Relaxed structures: Pm-3m ErMg(110) on I-42d CuAlTe2(110)

8 cells of ErMg(110) on 3 of CuAlTe2(110), with [001] along [1-11]; the film is strained by −1.7% and −2.3% in the plane and +1.0% along its normal. The learned potential PET-MAD placed the film on the substrate, for up to three pairs of terminations. DFT then relaxed up to 6 Å on each side of the interface, with the rest of the substrate held and the rest of the film rigid, and the same atoms of each slab alone.

The interface (27 Al, 27 Cu, 40 Er, 40 Mg and 54 Te atoms), relaxed in r2SCAN+rVV10:
188
Lattice="7.3394 0 0 0.1212 20.8014 0 0 0 44.8" pbc="T T F"
Te 7.248 2.566 7.045
Te 4.842 9.5 7.045
Te 2.436 16.433 7.045
Te 2.344 6.087 7.387
Te 7.277 13.021 7.387
Te 4.871 19.955 7.387
Cu 6.935 0.307 8.086
Cu 4.529 7.241 8.086
Cu 2.123 14.175 8.086
Al 1.873 3.648 8.178
Al 6.806 10.582 8.178
Al 4.4 17.515 8.178
Cu 6.497 3.397 9.339
Cu 4.091 10.33 9.339
Cu 1.685 17.264 9.339
Al 3.651 0.074 9.551
Te 3.84 2.682 9.576
Te 6.152 5.999 9.559
Al 1.245 7.007 9.551
Te 1.434 9.616 9.576
Te 3.746 12.933 9.559
Al 6.178 13.941 9.551
Te 6.367 16.549 9.576
Te 1.34 19.867 9.559
Te 0.058 2.599 11.638
Cu 2.492 3.472 11.621
Te 4.991 9.533 11.638
Cu 0.086 10.406 11.621
Te 2.585 16.466 11.638
Cu 5.019 17.339 11.621
Te 2.444 6.05 11.71
Al 4.923 6.899 11.681
Te 7.377 12.984 11.71
Al 2.517 13.833 11.681
Te 4.971 19.918 11.71
Al 7.45 20.767 11.681
Cu 3.67 0 13.798
Te 3.663 2.569 13.76
Al 6.136 3.467 13.798
Te 6.173 6.098 13.835
Cu 1.264 6.934 13.798
Te 1.257 9.503 13.76
Al 3.73 10.401 13.798
Te 3.767 13.032 13.835
Cu 6.197 13.868 13.798
Te 6.19 16.437 13.76
Al 1.324 17.334 13.798
Te 1.361 19.966 13.835
Cu 0 0 15.925
Al 2.467 3.467 15.925
Te 2.504 6.098 15.887
Cu 4.933 6.934 15.925
Al 0.061 10.401 15.925
Te 0.098 13.032 15.887
Cu 2.527 13.868 15.925
Al 4.994 17.334 15.925
Te 5.031 19.966 15.887
Te 7.333 2.569 15.963
Te 4.926 9.503 15.963
Te 2.52 16.437 15.963
Te 6.13 6.036 18.015
Te 3.724 12.97 18.015
Te 1.317 19.904 18.015
Al 3.67 0 18.052
Te 3.707 2.631 18.09
Cu 6.136 3.467 18.052
Al 1.264 6.934 18.052
Te 1.301 9.565 18.09
Cu 3.73 10.401 18.052
Al 6.197 13.868 18.052
Te 6.234 16.499 18.09
Cu 1.324 17.334 18.052
Al 0.019 0.054 20.149
Te 0.06 2.663 20.125
Te 4.982 9.575 20.14
Cu 7.376 10.45 20.118
Te 2.52 16.479 20.14
Cu 2.486 3.461 20.181
Te 2.427 6.015 20.22
Al 4.898 6.934 20.183
Te 7.401 12.989 20.239
Al 2.564 13.844 20.241
Cu 4.954 17.299 20.17
Te 5.038 19.882 20.174
Te 1.318 9.466 22.098
Cu 3.817 0.084 22.232
Cu 1.141 6.916 22.24
Al 1.132 17.314 22.212
Te 1.499 19.946 22.223
Al 6.178 3.443 22.321
Al 3.75 10.45 22.302
Te 6.032 16.375 22.295
Te 3.652 2.657 22.359
Te 6.019 6.101 22.415
Cu 6.252 13.811 22.391
Te 3.773 13.072 22.484
Te 5.26 19.866 24.226
Te 0.143 2.537 24.437
Te 2.152 16.38 24.422
Te 4.992 9.756 24.518
Al 0.595 10.106 24.501
Te 0.206 12.862 24.494
Te 1.842 6.152 24.603
Al 4.878 17.154 24.649
Cu 0.577 19.728 24.674
Er 2.678 0.761 24.833
Cu 4.728 6.111 24.772
Al 3.799 3.801 24.857
Cu 2.887 13.75 24.985
Er 6.745 5.113 26.329
Mg 5.201 13.663 26.505
Er 6.766 0.502 26.673
Er 3.149 10.987 26.721
Mg 5.237 8.016 26.802
Mg 1.188 8.209 26.765
Er 6.972 16.569 26.834
Mg 1.719 19.085 26.916
Er 6.81 10.899 27.008
Mg 1.267 13.674 27.03
Mg 4.79 19.011 26.993
Mg 4.548 2.613 27.14
Mg 1.593 2.871 27.07
Er 3.278 5.659 27.116
Er 3.396 16.15 27.103
Mg 4.739 0.512 29.33
Mg 1.504 0.554 29.254
Mg 1.087 5.753 29.394
Er 6.735 3.019 29.49
Mg 5.187 5.791 29.525
Er 3.144 8.293 29.483
Er 6.848 8.449 29.504
Mg 4.907 10.928 29.517
Mg 1.437 10.999 29.495
Er 6.808 13.483 29.534
Er 3.262 13.58 29.49
Mg 1.288 16.098 29.533
Er 6.928 18.852 29.499
Mg 5.209 16.169 29.603
Er 3.211 18.586 29.608
Er 3.1 3.36 29.758
Er 3.125 0.558 32.187
Er 6.795 0.558 32.187
Mg 1.305 3.158 32.187
Mg 4.975 3.158 32.187
Er 3.155 5.758 32.187
Er 6.825 5.758 32.187
Mg 1.335 8.358 32.187
Mg 5.005 8.358 32.187
Er 3.185 10.959 32.187
Er 6.855 10.959 32.187
Mg 1.366 13.559 32.187
Mg 5.035 13.559 32.187
Er 3.216 16.159 32.187
Er 6.885 16.159 32.187
Mg 1.396 18.759 32.187
Mg 5.066 18.759 32.187
Mg 1.29 0.559 34.86
Mg 4.96 0.559 34.86
Er 3.133 3.156 34.948
Er 6.803 3.156 34.948
Mg 1.321 5.759 34.86
Mg 4.99 5.759 34.86
Er 3.163 8.356 34.948
Er 6.833 8.356 34.948
Mg 1.351 10.959 34.86
Mg 5.021 10.959 34.86
Er 3.194 13.557 34.948
Er 6.863 13.557 34.948
Mg 1.381 16.16 34.86
Mg 5.051 16.16 34.86
Er 3.224 18.757 34.948
Er 6.894 18.757 34.948
Er 3.125 0.547 37.511
Er 6.795 0.547 37.511
Er 3.155 5.748 37.511
Er 6.825 5.748 37.511
Er 3.185 10.948 37.511
Er 6.855 10.948 37.511
Er 3.216 16.149 37.511
Er 6.885 16.149 37.511
Mg 1.304 3.148 37.666
Mg 4.974 3.148 37.666
Mg 1.334 8.349 37.666
Mg 5.004 8.349 37.666
Mg 1.364 13.549 37.666
Mg 5.034 13.549 37.666
Mg 1.395 18.749 37.666
Mg 5.064 18.749 37.666

The strained slab of Pm-3m ErMg(110) alone (40 Er and 40 Mg atoms), relaxed in r2SCAN+rVV10:
80
Lattice="7.3394 0 0 0.1212 20.8014 0 0 0 24" pbc="T T F"
Mg 1.305 3.143 6.483
Mg 4.974 3.143 6.483
Mg 1.334 8.343 6.483
Mg 5.005 8.343 6.483
Mg 1.366 13.543 6.483
Mg 5.034 13.543 6.483
Mg 1.395 18.743 6.483
Mg 5.066 18.743 6.483
Er 3.124 0.542 6.872
Er 6.794 0.543 6.872
Er 3.155 5.743 6.872
Er 6.824 5.742 6.872
Er 3.185 10.943 6.872
Er 6.855 10.944 6.872
Er 3.215 16.144 6.872
Er 6.885 16.143 6.872
Er 3.139 3.143 9.203
Er 6.809 3.143 9.203
Er 3.169 8.343 9.203
Er 6.839 8.343 9.203
Er 3.2 13.544 9.203
Er 6.87 13.544 9.203
Er 3.23 18.744 9.203
Er 6.9 18.744 9.203
Mg 1.289 0.543 9.439
Mg 4.959 0.543 9.439
Mg 1.32 5.743 9.439
Mg 4.989 5.743 9.439
Mg 1.35 10.944 9.439
Mg 5.02 10.944 9.439
Mg 1.38 16.144 9.439
Mg 5.05 16.144 9.439
Er 3.124 0.545 12.004
Er 6.794 0.545 12.004
Mg 1.305 3.145 12.004
Mg 4.974 3.145 12.004
Er 3.155 5.745 12.004
Er 6.824 5.745 12.004
Mg 1.335 8.345 12.004
Mg 5.005 8.345 12.004
Er 3.185 10.945 12.004
Er 6.855 10.945 12.004
Mg 1.365 13.545 12.004
Mg 5.035 13.545 12.004
Er 3.215 16.146 12.004
Er 6.885 16.146 12.004
Mg 1.396 18.746 12.004
Mg 5.065 18.746 12.004
Mg 1.29 0.545 14.676
Mg 4.96 0.545 14.676
Mg 1.32 5.746 14.676
Mg 4.99 5.746 14.676
Mg 1.351 10.946 14.676
Mg 5.02 10.946 14.676
Mg 1.381 16.146 14.676
Mg 5.051 16.146 14.676
Er 3.133 3.143 14.765
Er 6.802 3.143 14.765
Er 3.163 8.343 14.765
Er 6.833 8.343 14.765
Er 3.193 13.543 14.765
Er 6.863 13.543 14.765
Er 3.223 18.744 14.765
Er 6.893 18.744 14.765
Er 3.124 0.534 17.328
Er 6.794 0.534 17.328
Er 3.155 5.735 17.328
Er 6.824 5.735 17.328
Er 3.185 10.935 17.328
Er 6.855 10.935 17.328
Er 3.215 16.135 17.328
Er 6.885 16.135 17.328
Mg 1.303 3.135 17.482
Mg 4.973 3.135 17.482
Mg 1.334 8.335 17.482
Mg 5.003 8.335 17.482
Mg 1.364 13.536 17.482
Mg 5.034 13.536 17.482
Mg 1.394 18.736 17.482
Mg 5.064 18.736 17.482
